Relaxed point defects in Sn3Ir2Te3 (R-3)

Each is one defect in a periodic cell, named by the atoms that it adds and removes. Nearby atoms may have rearranged, and its site needn't be the most stable one. Unless it was free, the lattice is the bulk crystal's, which may come from another functional.

Te in place of one Ir atom (Ir15Sn24Te25, charge -2, atomic moments summing to 0.7 μB), relaxed in r2SCAN+rVV10:
64
Lattice="-6.6188 -11.4641 0 -13.2376 0 0 0 -7.6428 -10.8278" pbc="T T T"
Sn -7.712 -13.293 -10.75
Sn -4.45 -11.478 -10.766
Sn -7.691 -9.593 -10.757
Sn -16.683 -18.443 -9.958
Sn -8.768 -16.676 -9.969
Sn -14.252 -10.712 -9.96
Ir -13.237 -15.288 -9.55
Ir -6.609 -15.282 -9.519
Ir -9.956 -9.541 -9.488
Ir -3.287 -9.521 -9.506
Te -4.32 -13.928 -9.272
Te -5.628 -8.237 -9.26
Te -9.92 -12.199 -9.25
Te -14.53 -17.146 -8.205
Te -10.972 -15.461 -8.204
Te -14.209 -13.229 -8.205
Te -11.973 -5.767 -8.151
Te -12.278 -9.639 -8.086
Te -2.231 -7.452 -8.142
Te -7.615 -14.702 -7.129
Te -3.357 -10.72 -7.146
Te -8.911 -8.982 -7.132
Ir -16.537 -13.372 -6.887
Ir -9.941 -13.379 -6.878
Ir -6.622 -7.613 -6.877
Sn -16.467 -15.925 -6.423
Sn -12.192 -12.185 -6.408
Sn -4.437 -6.277 -6.424
Sn -5.58 -13.319 -5.659
Sn -8.787 -11.431 -5.619
Sn -5.544 -9.602 -5.618
Sn -14.35 -9.475 -5.304
Sn -11.212 -7.621 -5.222
Sn -14.152 -6.053 -5.109
Sn -10.003 -14.69 -4.628
Sn -15.394 -12.825 -4.612
Sn -7.678 -6.89 -4.611
Ir -6.625 -11.464 -4.154
Ir -13.223 -11.512 -4.097
Ir -3.337 -5.765 -4.108
Ir -9.9 -5.667 -4.086
Te -10.899 -10.169 -3.851
Te -3.423 -8.431 -3.838
Te -12.188 -4.295 -3.844
Te -7.929 -13.315 -2.79
Te -17.607 -11.686 -2.781
Te -7.566 -9.399 -2.779
Te -13.229 -7.663 -2.769
Te -5.659 -5.866 -2.781
Te -8.859 -3.601 -2.764
Te -5.294 -1.982 -2.782
Te -14.256 -10.957 -1.699
Te -9.853 -6.863 -1.703
Te -2.349 -5.112 -1.711
Ir -16.581 -9.602 -1.46
Ir -9.884 -9.552 -1.466
Ir -13.255 -3.768 -1.458
Ir -6.61 -3.81 -1.402
Sn -9.82 -12.093 -0.961
Sn -5.561 -8.375 -0.946
Sn -11.094 -2.451 -0.931
Sn -12.197 -9.488 -0.267
Sn -15.318 -7.633 -0.317
Sn -12.198 -5.866 -0.34

Te in place of one Ir atom (Ir15Sn24Te25, charge -4, atomic moments summing to 0.7 μB), loosely relaxed in r2SCAN+rVV10:
64
Lattice="-6.6188 -11.4641 0 -13.2376 0 0 0 -7.6428 -10.8278" pbc="T T T"
Sn -7.724 -13.296 -10.75
Sn -4.443 -11.49 -10.769
Sn -7.677 -9.598 -10.753
Sn -16.679 -18.45 -9.957
Sn -8.767 -16.686 -9.965
Sn -14.244 -10.713 -9.947
Ir -13.238 -15.292 -9.552
Ir -6.616 -15.277 -9.521
Ir -9.943 -9.551 -9.497
Ir -3.29 -9.534 -9.506
Te -4.319 -13.94 -9.267
Te -5.621 -8.236 -9.256
Te -9.923 -12.203 -9.246
Te -18.568 -17.223 -8.176
Te -14.524 -17.156 -8.203
Te -10.977 -15.463 -8.199
Te -14.214 -13.236 -8.199
Te -2.239 -7.456 -8.15
Te -12.269 -9.635 -8.125
Te -7.611 -14.692 -7.122
Te -3.371 -10.729 -7.13
Te -8.911 -8.992 -7.124
Ir -16.539 -13.389 -6.88
Ir -9.948 -13.377 -6.868
Ir -6.613 -7.62 -6.87
Sn -16.46 -15.935 -6.41
Sn -12.197 -12.169 -6.399
Sn -4.435 -6.284 -6.413
Sn -5.566 -13.331 -5.627
Sn -8.791 -11.426 -5.607
Sn -5.535 -9.607 -5.608
Sn -14.251 -9.429 -5.332
Sn -14.201 -5.985 -5.254
Sn -11.298 -7.58 -5.243
Sn -9.993 -14.686 -4.611
Sn -15.401 -12.789 -4.611
Sn -7.698 -6.913 -4.607
Ir -13.228 -11.525 -4.085
Ir -6.626 -11.467 -4.145
Ir -3.332 -5.753 -4.105
Ir -9.899 -5.675 -4.078
Te -10.892 -10.158 -3.852
Te -3.403 -8.451 -3.851
Te -12.212 -4.299 -3.841
Te -7.925 -13.311 -2.771
Te -17.613 -11.682 -2.764
Te -7.565 -9.405 -2.768
Te -13.242 -7.658 -2.763
Te -5.67 -5.878 -2.781
Te -8.866 -3.589 -2.763
Te -5.28 -1.988 -2.762
Te -14.264 -10.97 -1.705
Te -9.849 -6.866 -1.704
Te -2.343 -5.111 -1.718
Ir -9.875 -9.559 -1.455
Ir -16.587 -9.605 -1.447
Ir -13.253 -3.765 -1.443
Ir -6.61 -3.822 -1.393
Sn -9.828 -12.097 -0.95
Sn -5.556 -8.358 -0.949
Sn -11.08 -2.463 -0.934
Sn -12.213 -9.46 -0.315
Sn -15.314 -7.635 -0.325
Sn -12.199 -5.873 -0.343

Te in place of one Sn atom (Ir32Sn47Te49, charge +2), relaxed in r2SCAN+rVV10:
128
Lattice="0 15.2855 5.4139 13.2376 -7.6428 5.4139 13.2376 7.6428 -5.4139" pbc="T T T"
Ir 9.93 5.733 -4.034
Ir 16.53 5.75 -4.022
Ir 13.221 11.465 -4
Te 14.2 5.616 -2.698
Te 10.947 7.819 -2.734
Te 14.552 9.528 -2.728
Te 9.899 4.562 -1.653
Te 17.575 6.285 -1.652
Te 12.254 12.173 -1.703
Ir 13.212 7.68 -1.326
Sn 14.29 3.085 -0.883
Sn 8.77 8.989 -0.915
Sn 16.667 10.828 -0.904
Sn 7.684 1.931 -0.096
Sn 20.92 1.932 -0.101
Sn 4.461 3.839 -0.099
Sn 17.692 3.834 -0.087
Sn 7.714 5.676 -0.107
Sn 20.95 5.678 -0.101
Sn 14.338 13.443 -0.087
Sn 11.065 15.32 -0.077
Sn 14.349 17.157 -0.088
Sn 12.119 5.758 0.095
Sn 15.445 7.588 0.08
Te 12.205 9.595 0.086
Sn 3.221 0.64 0.886
Sn 16.446 0.637 0.901
Sn 11.079 2.457 0.902
Sn 24.311 2.463 0.892
Sn 5.568 8.365 0.888
Sn 18.808 8.361 0.905
Sn 9.814 12.139 0.933
Sn 17.711 13.929 0.893
Sn 12.18 19.83 0.897
Ir 9.936 -1.91 1.386
Ir 16.531 -1.91 1.382
Ir 6.623 3.823 1.358
Ir 13.236 3.81 1.388
Ir 19.86 3.82 1.363
Ir 23.156 9.549 1.388
Ir 3.321 9.557 1.385
Ir 9.986 9.554 1.355
Ir 16.536 9.555 1.378
Ir 6.622 15.276 1.382
Ir 13.243 15.292 1.365
Ir 19.86 15.284 1.384
Te 20.845 -0.612 1.643
Te 23.184 6.891 1.646
Te 7.609 -0.615 1.651
Te 2.294 5.169 1.653
Te 15.526 5.165 1.655
Te 9.956 6.883 1.653
Te 14.293 10.878 1.7
Te 8.906 16.638 1.655
Te 16.575 18.371 1.657
Te 14.209 -2.062 2.695
Te 10.964 0.182 2.702
Te 5.329 1.947 2.715
Te 14.532 1.869 2.702
Te 18.555 1.944 2.716
Te 8.893 3.631 2.717
Te 22.126 3.632 2.715
Te 5.655 5.884 2.719
Te 18.886 5.876 2.723
Te 7.632 9.417 2.667
Te 20.833 9.403 2.696
Te 4.349 11.649 2.695
Te 17.587 11.65 2.695
Te 21.153 13.335 2.695
Te 7.909 13.351 2.708
Te 11.941 13.417 2.718
Te 15.515 15.1 2.723
Te 12.266 17.346 2.725
Te 9.898 -3.081 3.765
Te 17.564 -1.355 3.76
Te 12.246 4.425 3.768
Te 3.288 8.394 3.765
Te 16.521 8.383 3.766
Te 10.942 10.111 3.786
Te 24.192 10.11 3.763
Te 5.623 15.893 3.761
Te 18.863 15.894 3.764
Ir 6.616 0.006 4.03
Ir 19.853 0 4.025
Ir 3.329 5.73 4.029
Ir 9.925 5.722 4.033
Ir 16.558 5.725 4.028
Ir 23.187 5.708 4.031
Ir 6.629 11.459 4.041
Ir 13.235 11.45 4.004
Ir 9.94 17.19 4.031
Ir 16.542 17.191 4.033
Ir 13.236 -0.007 4.056
Ir 19.854 11.457 4.052
Sn 14.288 -4.535 4.522
Sn 8.776 1.354 4.518
Sn 16.651 3.183 4.519
Sn 7.68 6.91 4.526
Sn 20.916 6.923 4.511
Sn 2.158 12.827 4.52
Sn 15.389 12.825 4.521
Sn 23.264 14.641 4.507
Sn 10.036 14.652 4.528
Sn 14.306 5.75 5.322
Sn 11.078 7.647 5.33
Sn 14.342 9.495 5.319
Sn 12.122 -1.867 5.499
Sn 15.4 -0.017 5.51
Sn 12.174 1.883 5.514
Sn 5.52 9.602 5.505
Sn 18.754 9.599 5.512
Sn 8.773 11.446 5.521
Sn 22.021 11.44 5.502
Sn 5.547 13.341 5.507
Sn 18.788 13.346 5.508
Sn 9.828 4.45 6.313
Sn 17.701 6.281 6.308
Sn 12.187 12.175 6.312
Ir 13.243 7.64 6.779
Te 14.234 3.209 7.07
Te 8.91 8.994 7.067
Te 16.571 10.714 7.059
Te 11.943 5.762 8.131
Te 15.514 7.456 8.13
Te 12.268 9.697 8.136
Ir 13.242 3.828 9.449
Ir 9.941 9.544 9.443
Ir 16.538 9.553 9.443

Sn in place of one Te atom (Ir32Sn49Te47, charge -2), relaxed in r2SCAN+rVV10:
128
Lattice="0 15.2855 5.4139 13.2376 -7.6428 5.4139 13.2376 7.6428 -5.4139" pbc="T T T"
Ir 9.937 5.739 -4.035
Ir 16.539 5.742 -4.036
Ir 13.264 11.46 -4.026
Te 14.211 5.59 -2.729
Te 10.967 7.836 -2.727
Te 14.541 9.519 -2.718
Te 9.901 4.572 -1.651
Te 17.57 6.292 -1.654
Te 12.243 12.071 -1.653
Ir 13.236 7.641 -1.361
Sn 14.287 3.105 -0.905
Sn 8.778 9.011 -0.904
Sn 16.651 10.827 -0.896
Sn 7.682 1.929 -0.091
Sn 20.906 1.936 -0.087
Sn 4.442 3.843 -0.083
Sn 17.691 3.839 -0.094
Sn 7.722 5.685 -0.093
Sn 20.973 5.675 -0.106
Sn 14.3 13.388 -0.095
Sn 11.071 15.307 -0.096
Sn 14.343 17.15 -0.1
Sn 12.133 5.781 0.092
Sn 15.404 7.626 0.092
Sn 12.174 9.538 0.089
Sn 24.369 2.449 0.833
Sn 3.211 0.645 0.893
Sn 16.444 0.642 0.893
Sn 11.076 2.463 0.898
Sn 5.57 8.359 0.903
Sn 18.808 8.358 0.906
Sn 9.832 12.108 0.897
Sn 17.703 13.924 0.9
Sn 12.185 19.831 0.889
Ir 9.925 -1.896 1.376
Ir 16.54 -1.896 1.386
Ir 6.622 3.826 1.361
Ir 13.235 3.813 1.375
Ir 19.85 3.828 1.365
Ir 3.319 9.549 1.382
Ir 9.92 9.561 1.38
Ir 16.559 9.556 1.38
Ir 23.157 9.56 1.38
Ir 6.621 15.279 1.378
Ir 13.239 15.289 1.353
Ir 19.858 15.279 1.384
Te 2.295 5.165 1.648
Te 15.526 5.174 1.649
Te 23.205 6.893 1.643
Te 14.233 10.851 1.646
Te 16.578 18.366 1.643
Te 7.607 -0.605 1.652
Te 20.846 -0.618 1.656
Te 9.96 6.901 1.653
Te 8.905 16.639 1.652
Te 14.198 -2.06 2.679
Te 10.969 0.179 2.689
Te 5.328 1.949 2.721
Te 14.536 1.877 2.695
Te 18.56 1.946 2.715
Te 8.893 3.639 2.718
Te 22.138 3.636 2.703
Te 5.651 5.877 2.73
Te 18.889 5.885 2.72
Te 7.596 9.409 2.694
Te 20.833 9.416 2.691
Te 4.344 11.649 2.694
Te 17.578 11.65 2.703
Te 7.919 13.341 2.694
Te 21.158 13.34 2.698
Te 11.942 13.413 2.718
Te 15.507 15.097 2.716
Te 12.261 17.344 2.716
Te 9.915 -3.096 3.753
Te 17.569 -1.351 3.764
Te 12.242 4.415 3.756
Te 3.286 8.386 3.765
Te 16.503 8.395 3.775
Te 10.953 10.114 3.761
Te 24.189 10.116 3.758
Te 5.634 15.892 3.759
Te 18.854 15.89 3.763
Ir 6.62 0.007 4.034
Ir 19.859 0.005 4.035
Ir 3.32 5.727 4.033
Ir 9.927 5.731 4.032
Ir 16.567 5.721 4.022
Ir 23.159 5.731 4.03
Ir 13.231 11.482 4.015
Ir 9.937 17.194 4.031
Ir 16.535 17.195 4.024
Ir 13.24 0.004 4.051
Ir 6.617 11.464 4.053
Ir 19.854 11.465 4.056
Sn 14.217 -4.604 4.447
Sn 8.782 1.353 4.514
Sn 16.651 3.184 4.519
Sn 7.682 6.925 4.524
Sn 20.91 6.928 4.508
Sn 2.16 12.834 4.506
Sn 15.362 12.83 4.544
Sn 10.049 14.649 4.526
Sn 23.288 14.669 4.518
Sn 14.311 5.738 5.298
Sn 11.084 7.666 5.333
Sn 14.288 9.519 5.351
Sn 12.157 -1.88 5.495
Sn 15.406 -0.028 5.502
Sn 12.17 1.881 5.505
Sn 5.528 9.603 5.514
Sn 18.742 9.6 5.509
Sn 8.787 11.449 5.507
Sn 22.021 11.449 5.503
Sn 5.556 13.362 5.501
Sn 18.788 13.351 5.511
Sn 9.839 4.464 6.315
Sn 17.691 6.295 6.309
Sn 12.149 12.018 6.395
Ir 13.252 7.602 6.747
Te 14.23 3.195 7.061
Te 8.926 9.001 7.071
Te 16.575 10.724 7.078
Te 11.946 5.773 8.125
Te 15.498 7.472 8.122
Sn 12.231 9.642 8.124
Ir 13.243 3.828 9.44
Ir 9.9 9.55 9.449
Ir 16.563 9.553 9.456
